Relaxed structures from a DFT study of Zn on Si's site in SiC (P63mc)

They can include metastable forms and reference structures, such as a clean host or a free molecule. Learned potentials proposed many of the starting structures, and made any amorphous part.

A periodic cell (C200Si199Zn, charge -1, net moment 1 μB), relaxed in HSE06:
400
Lattice="15.3638 0 0 -7.6819 13.3055 0 0 0 20.1123" pbc="T T T"
Si 0 0 0
Si 6.145 0 -0.002
Si 9.218 0 -0.002
Si -1.537 2.66 -0.001
Si 1.536 2.66 -0.001
Si 7.682 2.662 -0.002
Si -3.074 5.321 -0.001
Si 0 5.32 -0.001
Si 3.073 5.321 -0.001
Si 6.146 5.322 0
Si 9.218 5.322 0
Si -4.61 7.983 0
Si 4.61 7.983 0
Si 7.682 7.983 0
Si -6.146 10.644 0
Si -3.074 10.644 -0.001
Si 0 10.644 -0.001
Si 3.073 10.644 -0.001
Si 6.146 10.644 0
C 0 0 1.883
C 1.538 2.658 1.88
C 4.613 2.661 1.877
C 7.682 2.661 1.883
C 10.75 2.661 1.877
C 13.825 2.658 1.88
C 0 5.32 1.882
C 3.074 5.321 1.883
C 6.146 5.322 1.885
C 9.218 5.322 1.885
C 12.289 5.321 1.883
C -4.61 7.983 1.885
C -1.539 7.983 1.88
C 1.538 7.983 1.88
C 4.609 7.983 1.885
C 7.682 7.983 1.886
C -6.146 10.644 1.885
C -3.073 10.643 1.884
C 0 10.643 1.884
C 3.072 10.643 1.884
C 6.145 10.644 1.885
C -4.608 13.301 1.877
C -1.536 13.304 1.883
C 1.536 13.304 1.883
C 4.608 13.301 1.877
Si 0 1.775 2.52
Si 3.079 1.77 2.506
Si 6.146 1.773 2.513
Si 9.218 1.773 2.513
Si 12.284 1.77 2.506
Si -1.539 4.431 2.513
Si 1.539 4.431 2.513
Si 4.609 4.433 2.515
Si 7.682 4.434 2.515
Si 10.754 4.433 2.515
Si -3.073 7.094 2.515
Si 0 7.097 2.504
Si 3.073 7.094 2.515
Si 6.146 7.095 2.516
Si 9.218 7.095 2.516
Si -4.61 9.757 2.515
Si -1.537 9.756 2.513
Si 1.536 9.756 2.513
Si 4.609 9.757 2.515
Si 7.682 9.758 2.516
Si -6.146 12.42 2.515
Si -3.073 12.417 2.513
Si 0 12.417 2.514
Si 3.073 12.417 2.513
Si 6.145 12.42 2.515
C 0 1.777 4.404
C 3.088 1.766 4.379
C 6.149 1.772 4.402
C 9.214 1.772 4.402
C 12.276 1.766 4.379
C -1.541 4.431 4.399
C 1.541 4.431 4.399
C 4.61 4.433 4.405
C 7.682 4.434 4.406
C 10.753 4.433 4.405
C -3.074 7.095 4.405
C 0 7.105 4.389
C 3.074 7.095 4.405
C 6.146 7.096 4.406
C 9.218 7.096 4.406
C -4.61 9.757 4.406
C -1.537 9.755 4.404
C 1.536 9.755 4.404
C 4.61 9.757 4.406
C 7.682 9.758 4.406
C -6.145 12.42 4.405
C -3.07 12.414 4.403
C 0 12.415 4.404
C 3.07 12.414 4.403
C 6.145 12.42 4.405
Si 0 0.01 5.032
Si 3.076 0.003 5.026
Si 12.287 0.003 5.026
Si 1.552 2.651 5.035
Si 4.61 2.656 5.028
Si 7.682 2.658 5.028
Si 10.753 2.656 5.028
Si 13.811 2.651 5.035
Si -3.071 5.318 5.031
Si 0 5.315 5
Si 3.071 5.318 5.031
Si 6.145 5.32 5.029
Si 9.219 5.32 5.029
Si -4.609 7.983 5.029
Si -1.537 7.98 5.026
Si 1.537 7.98 5.026
Si 4.609 7.983 5.029
Si 7.682 7.984 5.028
Si -6.146 10.648 5.029
Si -3.073 10.643 5.027
Si 0 10.642 5.027
Si 3.072 10.643 5.027
Si 6.146 10.648 5.029
Si -1.536 13.304 5.026
Si 1.536 13.304 5.026
C 0 5.509 6.842
C 0 0.01 6.914
C 1.663 2.613 6.855
C 13.7 2.613 6.855
C 4.639 2.662 6.913
C 7.682 2.661 6.913
C 10.724 2.662 6.913
C 3.082 5.32 6.915
C 6.149 5.323 6.914
C 9.214 5.323 6.914
C 12.282 5.32 6.915
C -1.544 7.993 6.913
C 1.543 7.993 6.913
C 4.612 7.984 6.915
C 7.682 7.985 6.914
C 10.751 7.984 6.915
C -6.147 10.647 6.914
C -3.072 10.642 6.913
C 0 10.641 6.913
C 3.071 10.642 6.913
C 6.147 10.647 6.914
C -4.597 13.291 6.911
C -1.533 13.302 6.912
C 1.533 13.302 6.912
C 4.597 13.291 6.911
Si 1.549 0.907 7.531
Si 4.612 0.889 7.538
Si 7.682 0.887 7.54
Si 10.751 0.889 7.538
Si 13.814 0.907 7.531
Si 3.081 3.53 7.533
Si 6.153 3.546 7.541
Si 9.211 3.546 7.541
Si 12.282 3.529 7.533
Si 4.612 6.207 7.543
Si 7.682 6.211 7.542
Si 10.752 6.207 7.543
Si -3.079 8.873 7.545
Si 0 8.867 7.544
Si 3.078 8.873 7.545
Si 6.147 8.874 7.542
Si 9.216 8.874 7.542
Si -4.608 11.531 7.542
Si -1.536 11.53 7.541
Si 1.536 11.53 7.541
Si 4.607 11.531 7.542
Si 7.682 11.546 7.541
Zn 0 3.465 7.579
Si -1.558 6.209 7.556
Si 1.558 6.209 7.556
C 1.538 0.897 9.432
C 4.611 0.888 9.433
C 7.682 0.887 9.434
C 10.753 0.888 9.433
C 13.825 0.897 9.432
C 3.076 3.548 9.434
C 6.147 3.549 9.436
C 9.216 3.549 9.436
C 12.287 3.548 9.434
C -1.537 6.21 9.442
C 1.537 6.21 9.442
C 4.61 6.211 9.436
C 7.682 6.212 9.435
C 10.753 6.211 9.436
C -3.074 8.872 9.436
C 0 8.87 9.436
C 3.074 8.872 9.436
C 6.146 8.873 9.435
C 9.218 8.873 9.435
C -4.609 11.534 9.435
C -1.536 11.532 9.434
C 1.536 11.532 9.434
C 4.609 11.534 9.435
C 7.682 11.537 9.434
C 0 3.562 9.583
Si 0 0.015 10.046
Si 3.067 0.009 10.051
Si 6.144 0.002 10.053
Si 9.219 0.002 10.053
Si 12.296 0.009 10.051
Si -1.525 2.678 10.068
Si 1.524 2.678 10.068
Si 4.605 2.664 10.053
Si 7.682 2.662 10.055
Si 10.758 2.664 10.053
Si 0 5.309 10.077
Si 3.072 5.316 10.053
Si 6.145 5.322 10.054
Si 9.218 5.322 10.054
Si 12.292 5.316 10.053
Si -4.61 7.984 10.055
Si -1.537 7.981 10.057
Si 1.536 7.981 10.057
Si 4.61 7.984 10.055
Si 7.682 7.986 10.054
Si -6.147 10.65 10.053
Si -3.075 10.647 10.055
Si 0 10.644 10.054
Si 3.074 10.647 10.055
Si 6.147 10.65 10.053
C 0 0.004 11.94
C 3.074 0.002 11.942
C 6.146 0.001 11.942
C 9.218 0.001 11.942
C 12.289 0.002 11.942
C 4.611 2.661 11.944
C 7.682 2.661 11.943
C 10.752 2.661 11.944
C -3.073 5.323 11.944
C 3.073 5.323 11.944
C 6.146 5.323 11.943
C 9.218 5.323 11.943
C -4.61 7.985 11.943
C -1.537 7.987 11.946
C 1.537 7.987 11.946
C 4.609 7.985 11.943
C 7.682 7.985 11.942
C -6.146 10.647 11.941
C -3.073 10.646 11.942
C 0 10.646 11.942
C 3.073 10.646 11.942
C 6.146 10.647 11.941
C 1.55 2.657 11.965
C 13.814 2.657 11.965
C 0 5.343 11.97
Si 0 1.78 12.572
Si 3.075 1.774 12.578
Si 6.145 1.775 12.569
Si 9.218 1.775 12.569
Si 12.288 1.774 12.578
Si -1.534 4.436 12.574
Si 1.534 4.436 12.574
Si 4.608 4.435 12.569
Si 7.682 4.436 12.569
Si 10.756 4.435 12.569
Si -3.072 7.096 12.57
Si 0 7.103 12.582
Si 3.072 7.096 12.57
Si 6.145 7.097 12.569
Si 9.218 7.097 12.569
Si -4.61 9.759 12.568
Si -1.538 9.759 12.57
Si 1.537 9.759 12.57
Si 4.61 9.759 12.568
Si 7.682 9.76 12.568
Si -6.147 12.424 12.567
Si -3.074 12.42 12.568
Si 0 12.42 12.568
Si 3.074 12.42 12.568
Si 6.146 12.424 12.567
C 0 1.775 14.467
C 3.077 1.772 14.471
C 6.146 1.774 14.463
C 9.217 1.774 14.463
C 12.286 1.772 14.471
C -1.538 4.437 14.469
C 1.537 4.437 14.469
C 4.609 4.436 14.464
C 7.682 4.436 14.462
C 10.754 4.436 14.464
C -3.073 7.098 14.464
C 0 7.104 14.473
C 3.073 7.098 14.464
C 6.146 7.097 14.462
C 9.218 7.097 14.462
C -4.61 9.759 14.462
C -1.537 9.759 14.463
C 1.537 9.759 14.463
C 4.609 9.759 14.462
C 7.682 9.758 14.462
C -6.146 12.42 14.462
C -3.073 12.419 14.462
C 0 12.419 14.462
C 3.072 12.419 14.462
C 6.145 12.42 14.462
Si 0 0.002 15.083
Si 3.073 0 15.084
Si 6.145 0.001 15.082
Si 9.218 0.001 15.082
Si 12.29 0 15.084
Si -1.538 2.661 15.084
Si 1.537 2.661 15.084
Si 4.61 2.661 15.085
Si 7.682 2.661 15.082
Si 10.753 2.661 15.085
Si -3.073 5.323 15.084
Si 0 5.325 15.085
Si 3.073 5.323 15.084
Si 6.145 5.323 15.082
Si 9.218 5.323 15.082
Si -4.609 7.984 15.082
Si -1.537 7.986 15.086
Si 1.537 7.986 15.086
Si 4.609 7.984 15.082
Si 7.682 7.984 15.082
Si -6.146 10.646 15.081
Si -3.073 10.646 15.082
Si 0 10.646 15.083
Si 3.073 10.646 15.082
Si 6.146 10.646 15.081
C 0 -0.001 16.97
C 3.073 -0.001 16.971
C 6.146 0 16.969
C 9.218 0 16.969
C 12.291 -0.001 16.971
C -1.537 2.661 16.971
C 1.537 2.661 16.971
C 4.61 2.662 16.971
C 7.682 2.661 16.968
C 10.753 2.662 16.971
C -3.074 5.323 16.971
C 0 5.323 16.972
C 3.074 5.323 16.971
C 6.146 5.323 16.969
C 9.218 5.323 16.969
C -4.61 7.984 16.969
C -1.538 7.984 16.972
C 1.538 7.984 16.972
C 4.61 7.984 16.969
C 7.682 7.984 16.969
C -6.146 10.644 16.969
C -3.073 10.644 16.969
C 0 10.645 16.969
C 3.073 10.644 16.969
C 6.146 10.644 16.969
Si 1.536 0.887 17.598
Si 4.609 0.887 17.598
Si 7.682 0.887 17.597
Si 10.754 0.887 17.598
Si 13.827 0.887 17.598
Si 0 3.548 17.598
Si 3.073 3.548 17.598
Si 6.146 3.549 17.598
Si 9.217 3.549 17.598
Si 12.291 3.548 17.598
Si -1.537 6.209 17.599
Si 1.537 6.209 17.599
Si 4.609 6.21 17.598
Si 7.682 6.21 17.598
Si 10.754 6.21 17.598
Si -3.074 8.871 17.598
Si 0 8.871 17.598
Si 3.074 8.871 17.598
Si 6.146 8.871 17.598
Si 9.218 8.871 17.598
Si -4.61 11.531 17.598
Si -1.537 11.531 17.598
Si 1.536 11.531 17.598
Si 4.609 11.531 17.598
Si 7.682 11.532 17.598
C 1.536 0.886 19.488
C 4.609 0.886 19.488
C 7.682 0.887 19.489
C 10.754 0.886 19.488
C 13.827 0.886 19.488
C 0 3.547 19.488
C 3.073 3.548 19.489
C 6.147 3.549 19.488
C 9.217 3.549 19.488
C 12.29 3.548 19.489
C -1.537 6.209 19.489
C 1.537 6.209 19.489
C 4.61 6.209 19.49
C 7.682 6.21 19.49
C 10.754 6.209 19.49
C -3.074 8.87 19.489
C 0 8.87 19.489
C 3.074 8.87 19.489
C 6.146 8.87 19.49
C 9.218 8.87 19.49
C -4.609 11.529 19.488
C -1.537 11.531 19.489
C 1.536 11.531 19.489
C 4.609 11.529 19.488
C 7.682 11.531 19.49
Si 4.611 2.662 20.109
Si 10.753 2.662 20.109
Si -1.538 7.983 20.109
Si 1.538 7.983 20.109
Si -4.609 13.303 20.109
Si 4.609 13.303 20.109

A periodic cell (C200Si199Zn, charge -2), relaxed in HSE06:
400
Lattice="15.3638 0 0 -7.6819 13.3055 0 0 0 20.1123" pbc="T T T"
Si 0 0.001 0.003
Si 3.072 -0.001 -0.001
Si 6.145 0.001 0
Si 9.219 0.001 0
Si 12.292 -0.001 -0.001
Si -1.536 2.662 0.004
Si 1.535 2.662 0.004
Si 4.61 2.663 -0.001
Si 7.682 2.662 0
Si 10.754 2.663 -0.001
Si -3.072 5.322 0.003
Si 0 5.322 0.004
Si 3.072 5.322 0.003
Si 6.145 5.323 0.002
Si 9.218 5.323 0.002
Si -4.609 7.983 0.002
Si -1.538 7.983 -0.001
Si 1.538 7.983 -0.001
Si 4.609 7.983 0.002
Si 7.682 7.984 0.001
Si -6.146 10.645 0.002
Si -3.074 10.644 0
Si 0 10.644 0
Si 3.073 10.644 0
Si 6.146 10.645 0.002
C 0 0.001 1.884
C 6.145 0 1.882
C 9.218 0 1.882
C -1.538 2.661 1.883
C 1.537 2.661 1.883
C 4.612 2.663 1.878
C 7.682 2.662 1.883
C 10.751 2.663 1.878
C -3.073 5.322 1.884
C 0 5.324 1.883
C 3.072 5.322 1.884
C 6.145 5.323 1.885
C 9.218 5.323 1.885
C -4.609 7.984 1.885
C -1.539 7.986 1.878
C 1.539 7.986 1.878
C 4.609 7.984 1.885
C 7.682 7.984 1.886
C -6.146 10.645 1.885
C -3.073 10.644 1.883
C 0 10.645 1.882
C 3.073 10.644 1.883
C 6.145 10.645 1.885
C -4.609 13.302 1.878
C 4.609 13.302 1.878
Si 0 1.777 2.528
Si 3.077 1.772 2.512
Si 6.145 1.775 2.515
Si 9.219 1.775 2.515
Si 12.287 1.772 2.512
Si -1.534 4.434 2.528
Si 1.534 4.434 2.528
Si 4.607 4.435 2.518
Si 7.682 4.435 2.517
Si 10.757 4.435 2.518
Si -3.071 7.095 2.518
Si 0 7.101 2.512
Si 3.071 7.095 2.518
Si 6.145 7.096 2.518
Si 9.219 7.096 2.518
Si -4.609 9.758 2.517
Si -1.537 9.757 2.515
Si 1.537 9.757 2.515
Si 4.609 9.758 2.517
Si 7.682 9.758 2.518
Si -6.146 12.421 2.518
Si -3.074 12.419 2.515
Si 0 12.419 2.515
Si 3.074 12.419 2.515
Si 6.146 12.421 2.518
C 0 1.776 4.407
C 3.086 1.767 4.381
C 6.148 1.774 4.403
C 9.215 1.774 4.403
C 12.278 1.767 4.381
C -1.536 4.435 4.407
C 1.535 4.435 4.407
C 4.609 4.435 4.406
C 7.682 4.436 4.406
C 10.755 4.435 4.406
C -3.072 7.097 4.406
C 0 7.112 4.381
C 3.072 7.097 4.406
C 6.145 7.096 4.407
C 9.218 7.096 4.407
C -4.61 9.758 4.406
C -1.538 9.76 4.403
C 1.537 9.76 4.403
C 4.609 9.758 4.406
C 7.682 9.758 4.407
C -6.145 12.419 4.406
C -3.071 12.416 4.403
C 0 12.419 4.403
C 3.071 12.416 4.403
C 6.145 12.419 4.406
Si 0 0.011 5.037
Si 3.075 0.005 5.031
Si 6.145 0 5.027
Si 9.218 0 5.027
Si 12.289 0.005 5.031
Si 4.606 2.657 5.031
Si 7.682 2.66 5.03
Si 10.757 2.657 5.031
Si -3.063 5.317 5.037
Si 3.063 5.317 5.037
Si 6.142 5.32 5.031
Si 9.221 5.32 5.031
Si -4.606 7.982 5.031
Si -1.532 7.983 5.031
Si 1.531 7.983 5.031
Si 4.605 7.982 5.031
Si 7.682 7.984 5.03
Si -6.145 10.649 5.031
Si -3.072 10.645 5.03
Si 0 10.644 5.027
Si 3.071 10.645 5.03
Si 6.145 10.649 5.031
Si 1.547 2.655 5.054
Si 13.816 2.655 5.054
Si 0 5.335 5.054
C 0 0.002 6.916
C 6.148 -0.001 6.912
C 9.216 -0.001 6.912
C 1.66 2.59 6.865
C 13.704 2.59 6.865
C 4.635 2.663 6.915
C 7.682 2.662 6.914
C 10.728 2.663 6.915
C -3.072 5.322 6.916
C 3.071 5.322 6.916
C 6.147 5.324 6.915
C 9.217 5.324 6.915
C 0 5.465 6.865
C -1.551 8.006 6.915
C 1.551 8.006 6.915
C 4.611 7.984 6.915
C 7.682 7.984 6.914
C 10.753 7.984 6.915
C -3.074 10.644 6.914
C 0 10.647 6.912
C 3.073 10.644 6.914
C 6.146 10.643 6.915
C 9.217 10.643 6.915
C -4.598 13.282 6.915
C 4.597 13.282 6.915
Si 1.549 0.907 7.529
Si 4.606 0.889 7.536
Si 7.682 0.888 7.539
Si 10.757 0.889 7.536
Si 13.814 0.907 7.529
Zn 0 3.548 7.548
Si 3.062 3.527 7.529
Si 6.149 3.546 7.54
Si 9.215 3.546 7.54
Si 12.301 3.527 7.529
Si -1.513 6.211 7.529
Si 1.512 6.211 7.529
Si 4.599 6.204 7.54
Si 7.682 6.209 7.541
Si 10.765 6.204 7.54
Si -3.072 8.875 7.54
Si 0 8.868 7.536
Si 3.072 8.875 7.54
Si 6.145 8.871 7.541
Si 9.219 8.871 7.541
Si -4.605 11.53 7.54
Si -1.537 11.531 7.539
Si 1.537 11.531 7.539
Si 4.605 11.53 7.54
Si 7.682 11.543 7.54
C 1.539 0.889 9.434
C 4.61 0.887 9.434
C 7.682 0.887 9.434
C 10.754 0.887 9.434
C 13.825 0.889 9.434
C 3.072 3.545 9.434
C 6.146 3.548 9.436
C 9.217 3.548 9.436
C 12.291 3.545 9.434
C -1.534 6.211 9.434
C 1.533 6.211 9.434
C 4.609 6.209 9.435
C 7.682 6.21 9.435
C 10.755 6.209 9.435
C -3.073 8.872 9.436
C 0 8.871 9.434
C 3.073 8.872 9.436
C 6.145 8.871 9.435
C 9.218 8.871 9.435
C -4.609 11.531 9.436
C -1.536 11.532 9.434
C 1.536 11.532 9.434
C 4.608 11.531 9.436
C 7.682 11.532 9.435
C 0 3.548 9.591
Si 0 0.012 10.043
Si 3.066 0.007 10.049
Si 12.298 0.007 10.049
Si 4.6 2.664 10.049
Si 10.764 2.664 10.049
Si -3.063 5.316 10.043
Si 3.062 5.316 10.043
Si -1.534 7.974 10.049
Si 1.534 7.974 10.049
Si 6.143 0.002 10.051
Si 9.221 0.002 10.051
Si -1.516 2.673 10.061
Si 1.516 2.673 10.061
Si 7.682 2.663 10.052
Si 0 5.299 10.061
Si 6.142 5.322 10.051
Si 9.221 5.322 10.051
Si -4.607 7.981 10.051
Si 4.607 7.981 10.051
Si 7.682 7.984 10.052
Si -6.147 10.648 10.051
Si -3.074 10.644 10.052
Si 0 10.642 10.051
Si 3.074 10.644 10.052
Si 6.146 10.648 10.051
C 0 0.002 11.941
C 3.075 -0.001 11.944
C 6.146 0 11.941
C 9.218 0 11.941
C 12.288 -0.001 11.944
C 4.611 2.66 11.944
C 7.682 2.661 11.942
C 10.752 2.66 11.943
C -3.072 5.322 11.941
C 3.072 5.322 11.941
C 6.145 5.322 11.942
C 9.218 5.322 11.942
C -4.609 7.983 11.942
C -1.536 7.986 11.944
C 1.536 7.986 11.944
C 4.609 7.983 11.942
C 7.682 7.984 11.942
C -6.146 10.645 11.942
C -3.072 10.645 11.942
C 0 10.645 11.941
C 3.072 10.645 11.942
C 6.145 10.645 11.942
C 1.552 2.652 11.967
C 13.812 2.652 11.967
C 0 5.341 11.967
Si 0 1.779 12.569
Si 3.074 1.773 12.577
Si 6.144 1.775 12.567
Si 9.219 1.775 12.567
Si 12.289 1.773 12.577
Si -1.532 4.433 12.569
Si 1.532 4.433 12.569
Si 4.605 4.434 12.565
Si 7.682 4.435 12.566
Si 10.758 4.434 12.565
Si -3.07 7.094 12.565
Si 0 7.099 12.577
Si 3.07 7.094 12.565
Si 6.144 7.096 12.566
Si 9.219 7.096 12.566
Si -4.609 9.758 12.566
Si -1.537 9.756 12.567
Si 1.536 9.756 12.567
Si 4.609 9.758 12.566
Si 7.682 9.759 12.566
Si -6.147 12.423 12.565
Si -3.074 12.419 12.567
Si 0 12.419 12.566
Si 3.074 12.419 12.567
Si 6.146 12.423 12.565
C 0 1.773 14.468
C 3.078 1.771 14.472
C 6.146 1.774 14.462
C 9.217 1.774 14.462
C 12.285 1.771 14.472
C -1.538 4.436 14.468
C 1.537 4.436 14.468
C 4.609 4.435 14.462
C 7.682 4.435 14.462
C 10.754 4.435 14.462
C -3.073 7.097 14.462
C 0 7.103 14.472
C 3.072 7.097 14.462
C 6.145 7.097 14.461
C 9.218 7.097 14.461
C -4.609 9.758 14.462
C -1.537 9.759 14.462
C 1.536 9.759 14.462
C 4.609 9.758 14.462
C 7.682 9.758 14.461
C -6.145 12.419 14.462
C -3.072 12.418 14.462
C 0 12.419 14.461
C 3.072 12.418 14.462
C 6.145 12.419 14.462
Si 0 0.002 15.082
Si 3.074 0 15.084
Si 6.145 0 15.081
Si 9.218 0 15.081
Si 12.29 0 15.084
Si -1.538 2.661 15.082
Si 1.537 2.661 15.082
Si 4.61 2.661 15.084
Si 7.682 2.661 15.081
Si 10.754 2.661 15.084
Si -3.072 5.322 15.082
Si 0 5.324 15.082
Si 3.071 5.322 15.082
Si 6.145 5.322 15.081
Si 9.219 5.322 15.081
Si -4.608 7.983 15.081
Si -1.537 7.985 15.084
Si 1.536 7.985 15.084
Si 4.608 7.983 15.081
Si 7.682 7.984 15.081
Si -6.146 10.646 15.081
Si -3.073 10.645 15.081
Si 0 10.645 15.081
Si 3.072 10.645 15.081
Si 6.145 10.646 15.081
C 0 -0.001 16.97
C 3.073 -0.001 16.971
C 6.146 0 16.969
C 9.218 0 16.969
C 12.291 -0.001 16.971
C -1.537 2.661 16.971
C 1.537 2.661 16.971
C 4.61 2.662 16.971
C 7.682 2.662 16.968
C 10.753 2.662 16.971
C -3.074 5.323 16.97
C 0 5.323 16.971
C 3.073 5.323 16.97
C 6.146 5.323 16.968
C 9.218 5.323 16.968
C -4.61 7.984 16.968
C -1.538 7.984 16.971
C 1.538 7.984 16.971
C 4.61 7.984 16.968
C 7.682 7.984 16.969
C -6.146 10.644 16.968
C -3.073 10.645 16.968
C 0 10.645 16.969
C 3.073 10.645 16.968
C 6.146 10.644 16.968
Si 1.536 0.888 17.599
Si 4.609 0.887 17.598
Si 7.682 0.888 17.598
Si 10.755 0.887 17.598
Si 13.828 0.888 17.599
Si 0 3.548 17.599
Si 3.072 3.549 17.599
Si 6.146 3.549 17.598
Si 9.218 3.549 17.598
Si 12.291 3.549 17.599
Si -1.536 6.209 17.599
Si 1.536 6.209 17.599
Si 4.609 6.209 17.599
Si 7.682 6.21 17.598
Si 10.755 6.209 17.599
Si -3.074 8.871 17.598
Si 0 8.87 17.598
Si 3.074 8.871 17.598
Si 6.145 8.871 17.598
Si 9.218 8.871 17.598
Si -4.61 11.531 17.598
Si -1.537 11.532 17.598
Si 1.536 11.532 17.598
Si 4.609 11.531 17.598
Si 7.682 11.532 17.599
C 1.536 0.887 19.489
C 4.609 0.887 19.488
C 7.682 0.888 19.489
C 10.754 0.887 19.488
C 13.827 0.887 19.489
C 0 3.548 19.489
C 3.073 3.549 19.489
C 6.147 3.55 19.488
C 9.217 3.55 19.488
C 12.291 3.549 19.489
C -1.537 6.209 19.489
C 1.536 6.209 19.489
C 4.609 6.21 19.49
C 7.682 6.21 19.49
C 10.754 6.21 19.49
C -3.075 8.871 19.488
C 0 8.871 19.488
C 3.074 8.871 19.488
C 6.146 8.87 19.49
C 9.218 8.87 19.49
C -4.61 11.53 19.488
C -1.537 11.532 19.489
C 1.537 11.532 19.489
C 4.609 11.53 19.488
C 7.682 11.531 19.49
